Relaxed surfaces of MgSbF5 (P21/c)

Miller indices refer to the conventional cell with roughly a = 5.7 Å, b = 10.2 Å, c = 8.1 Å, beta = 120.0°. A slab's termination, or an adsorbate's site, needn't be the most stable one. Unless it was free, the lattice is the bulk crystal's, which may come from another functional.

A (10-2) slab (60 F, 12 Mg and 12 Sb atoms), relaxed in r2SCAN:
84
Lattice="9.8327 0 0 0 9.9672 0 0 0 25.5471" pbc="T T F"
F 3.716 5.761 7.337
F 8.632 9.19 7.337
F 0.989 5.697 7.482
Sb 2.266 7.303 7.469
Sb 7.182 7.648 7.469
F 5.905 9.253 7.482
F 8.278 6.017 8.257
F 3.361 8.934 8.257
F 6.113 1.628 8.727
F 1.197 3.356 8.727
F 5.664 6.889 8.69
F 0.747 8.062 8.69
Mg 4.772 0.192 8.762
Mg 9.688 4.792 8.762
F 3.446 1.639 9.075
F 8.363 3.345 9.075
F 0.94 0.762 9.168
F 5.856 4.221 9.168
Mg 4.339 5.423 9.231
Mg 9.255 9.528 9.231
F 2.756 6.654 9.303
F 7.672 8.297 9.303
Sb 1.934 2.142 10.264
Sb 6.851 2.842 10.264
F 8.275 0.931 10.396
F 3.358 4.052 10.396
F 0.354 5.584 10.419
F 5.27 9.367 10.419
F 4.622 6.003 11.153
F 9.539 8.948 11.153
F 2.711 0.423 11.39
F 7.627 4.561 11.39
Sb 1.194 7.236 11.427
Sb 6.11 7.715 11.427
Mg 8.642 0.283 12.381
F 0.284 1.567 12.407
F 5.2 3.417 12.407
Mg 3.726 4.701 12.381
F 2.129 5.809 12.489
F 7.045 9.142 12.489
F 9.443 6.78 12.577
F 4.526 8.171 12.577
F 7.382 1.797 12.97
F 2.466 3.187 12.97
F 4.863 0.825 13.058
F 9.78 4.158 13.058
F 6.709 6.551 13.14
F 1.792 8.4 13.14
Mg 8.183 5.266 13.166
Mg 3.266 9.685 13.166
Sb 5.798 2.252 14.12
Sb 0.882 2.731 14.12
F 4.281 5.407 14.157
F 9.197 9.544 14.157
F 2.37 1.019 14.394
F 7.286 3.964 14.394
F 6.639 0.6 15.128
F 1.722 4.383 15.128
F 8.55 5.915 15.151
F 3.634 9.036 15.151
Sb 5.058 7.126 15.283
Sb 0.142 7.825 15.283
F 4.236 1.67 16.244
F 9.153 3.313 16.244
Mg 2.654 0.439 16.316
Mg 7.57 4.544 16.316
F 6.052 5.746 16.379
F 1.136 9.205 16.379
F 3.546 6.622 16.472
F 8.462 8.329 16.472
Mg 2.221 5.175 16.786
F 0.879 6.612 16.821
F 5.796 8.339 16.821
Mg 7.137 9.775 16.786
F 1.329 1.905 16.857
F 6.245 3.078 16.857
F 8.547 1.033 17.29
F 3.631 3.951 17.29
F 6.003 0.714 18.065
Sb 4.726 2.319 18.078
Sb 9.642 2.664 18.078
F 1.087 4.27 18.065
F 3.276 0.777 18.21
F 8.193 4.206 18.21

A (010) slab (40 F, 8 Mg and 8 Sb atoms), relaxed in r2SCAN:
56
Lattice="5.575 0 0 1.4261 6.9041 0 0 0 33.7166" pbc="T T F"
Sb 1.519 1.351 7.373
F 2.775 6.219 7.635
F 1.637 3.321 7.901
F 3.155 1.166 8.395
F 4.247 3.705 8.42
F 0.347 1.308 8.917
Mg 2.655 4.709 8.993
Mg 4.381 2.297 9.697
F 6.639 5.523 9.901
F 3.802 5.873 10.129
F 2.822 3.231 10.432
F 4.055 0.768 10.993
F 5.608 3.055 11.013
Sb 5.268 5.736 11.491
Sb 1.699 2.274 12.193
F 1.972 4.199 12.649
F 3.632 6.453 12.8
F 6.432 6.709 13.272
F 5.885 2.409 13.622
F 3.115 2.137 13.726
Mg 2.391 5.621 14.083
Mg 4.63 1.279 14.626
F 3.879 4.758 15.031
F 1.109 4.559 15.151
F 0.622 0.238 15.37
F 3.436 0.4 15.905
F 5.026 2.701 16.112
Sb 5.279 4.633 16.581
Sb 1.779 1.181 17.136
F 2.952 6.153 17.605
F 1.361 3.852 17.812
F 4.123 3.69 18.347
F 3.183 1.107 18.566
F 0.379 1.306 18.686
Mg 2.556 4.731 19.091
Mg 4.465 2.169 19.634
F 6.616 5.59 19.991
F 3.811 5.861 20.095
F 2.931 3.257 20.445
F 5.707 3.001 20.916
F 4.046 0.747 21.067
Sb 5.199 5.726 21.523
Sb 1.768 2.284 22.225
F 1.981 4.22 22.723
F 3.533 6.507 22.703
F 6.322 6.683 23.284
F 5.877 2.421 23.588
F 3.139 2.071 23.816
Mg 2.306 5.749 24.019
Mg 4.73 1.257 24.723
F 3.848 4.76 24.8
F 0.746 0.253 25.296
F 1.08 4.618 25.322
F 5.138 6.773 25.816
F 4.85 2.767 26.081
Sb 5.019 4.803 26.344

A (011) slab (40 F, 8 Mg and 8 Sb atoms), relaxed in r2SCAN:
56
Lattice="5.575 0 0 1.4261 12.1248 0 0 0 24.8951" pbc="T T F"
Sb 0.577 3.782 7.392
F 4.378 4.595 7.557
F 1.159 5.981 7.637
F 6.125 11.586 7.614
F 5.003 2.123 7.875
F 2.174 2.239 7.911
F 1.721 9.236 7.865
F 3.4 11.554 7.953
Mg 3.453 0.87 8.14
Mg 6.367 7.654 8.604
F 4.535 7.172 8.787
Sb 1.89 10.825 9.081
F 0.778 4.018 9.348
F 2.039 6.995 9.896
F 3.308 9.582 9.925
F 3.685 0.246 10.015
Sb 3.607 5.727 10.004
F 5.955 9.118 10.05
F 5.24 2.069 10.923
F 2.401 2.175 11.043
Mg 0.964 3.483 11.306
F 4.135 7.166 11.315
Mg 4.49 9.233 11.438
F 2.247 4.971 11.469
F 4.995 4.796 11.607
Sb 3.877 0.92 11.898
F 6.863 11.549 11.976
F 4.115 11.151 12.088
F 2.886 9.167 12.807
F 5.713 8.77 12.919
Sb 1.698 7.274 12.997
F 0.58 3.398 13.288
F 3.328 3.223 13.426
Mg 2.512 11.086 13.457
F 1.44 1.028 13.58
Mg 4.611 4.71 13.589
F 3.174 6.018 13.852
F 5.91 6.125 13.972
F 6.621 11.2 14.845
Sb 1.968 2.467 14.892
F 1.89 7.948 14.88
F 3.536 1.198 15
F 3.693 10.736 14.97
F 4.797 4.176 15.547
Sb 5.111 9.494 15.814
F 1.04 1.022 16.108
Mg 4.783 0.539 16.291
Mg 2.122 7.324 16.755
F 3.601 8.765 16.942
F 3.401 5.955 16.984
F 6.147 6.07 17.02
F 5.281 11.082 17.03
F 4.416 2.213 17.258
F 1.197 3.598 17.338
F 6.451 8.732 17.281
Sb 4.997 4.412 17.503

A (001) slab (40 F, 8 Mg and 8 Sb atoms), relaxed in r2SCAN:
56
Lattice="5.575 0 0 0 9.9672 0 0 0 29.6331" pbc="T T F"
F 4.047 3.352 7.029
F 5.5 1.32 8.286
F 2.685 1.435 8.316
Sb 4.074 2.873 8.839
F 5.236 4.86 8.978
F 2.383 4.152 9.107
Mg 1.302 0.502 9.288
F 2.677 9.158 9.824
F 0.013 9.137 10.026
Sb 4.065 7.696 10.067
Mg 1.107 5.091 10.15
F 1.576 1.793 10.747
F 2.329 6.535 10.679
F 5.187 6.181 11.269
F 0.605 3.947 11.673
F 3.357 3.585 11.846
F 4.011 8.345 11.951
F 3.288 0.899 12.443
Sb 1.851 2.287 12.641
Mg 4.667 4.763 12.697
F 0.476 0.664 12.774
F 3.207 5.747 13.519
Mg 4.472 9.738 13.487
Sb 1.726 7.231 13.602
F 0.393 5.738 13.79
F 5.003 3.195 14.098
F 0.043 8.385 14.31
F 2.861 8.979 14.506
F 4.14 0.988 15.127
F 1.383 1.582 15.323
F 1.998 6.772 15.536
F 1.034 4.229 15.843
Sb 5.275 2.736 16.031
Mg 2.529 0.229 16.147
F 3.794 4.22 16.114
Mg 2.334 5.204 16.936
F 0.95 9.304 16.859
Sb 5.15 7.68 16.992
F 3.713 9.068 17.19
F 2.99 1.622 17.682
F 3.644 6.383 17.787
F 0.821 6.02 17.96
F 1.814 3.786 18.364
F 5.425 8.175 18.887
F 4.672 3.432 18.954
Mg 0.319 4.876 19.483
F 1.413 0.83 19.608
Sb 2.937 2.271 19.566
F 4.324 0.81 19.809
Mg 0.124 9.465 20.345
F 4.618 5.816 20.527
F 1.765 5.107 20.655
Sb 2.927 7.094 20.794
F 4.316 8.533 21.317
F 1.501 8.647 21.347
F 2.954 6.615 22.604
